Orthorhombic TiMo3B4 from first principles

TiMo3B4 was modelled from TiNb3B4 (Pmm2; itself a constructed crystal) by replacing Nb by Mo.

Structure relaxed by r2SCAN in a DFT program. Relaxed separately: the hybrid HSE06 and PBEsol.

Computing times, on virtual CPUs of a shared AMD EPYC server
Method | k-points | One run
r2SCAN | 11×11×4 | 72 s on 1 CPU
PBEsol | 11×11×4 | 42 s on 1 CPU
r2SCAN+SOC | 11×11×4 | 2 min on 2 CPUs
HSE06 | 9×9×3 | 79 s on 2 CPUs
HSEsol+SOC | 9×9×3 | 3.5 min on 8 CPUs
One run is the wall time to compute the 8-atom cell from scratch, at fixed geometry with those k-points, plus any analysis of its bands, orbitals and charges, which differs between methods.

The resistivity is only the part that phonons cause in a perfect, ordered crystal, by the Boltzmann equation with harmonic phonons and no thermal expansion. In tests, half of 74 compounds measured 1.1 to 2 times r2SCAN's value, or 1.2 to 2.1 times PBEsol's, in part from their defects. A quarter measured more, carbides often several times as much, and a few about a third less than was computed. The mean over directions is the inverse of the mean conductivity, and is near a polycrystal's value. HSE06 tends to make a metal's bands too wide and its moments too large, so a GGA is often nearer to measurement.

The crystal is orthorhombic (Pmm2). Its primitive cell in POSCAR format:
TiMo3B4
1.0
3.0773 0 0
0 3.1677 0
0 0 8.4302
B Ti Mo
4 1 3
Direct
0 0 0.7061
0 0.5 0.2006
0.5 0 0.5842
0.5 0.5 0.083
0 0 0.9984
0 0.5 0.4973
0.5 0 0.2882
0.5 0.5 0.7891

Property | Method and value
Formation energy (eV/atom) | r2SCAN gives −0.692, HSE06 gives −0.727, PBEsol gives −0.719
Volume per atom (Å³) | r2SCAN gives 10.27, HSE06 gives 10.13, PBEsol gives 10.12
Resistivity from phonons at 300 K (mean over directions), in μΩ cm | r2SCAN gives 18.0, PBEsol gives 17.0
Bulk modulus (GPa) | HSE06 gives 314, PBEsol gives 303

It has no band gap in r2SCAN, and the states at the Fermi level are mainly Mo d and Ti d. It has none in HSE06 or HSEsol+SOC either.

At 0 K, r2SCAN finds no imaginary vibration in a supercell of 256 atoms.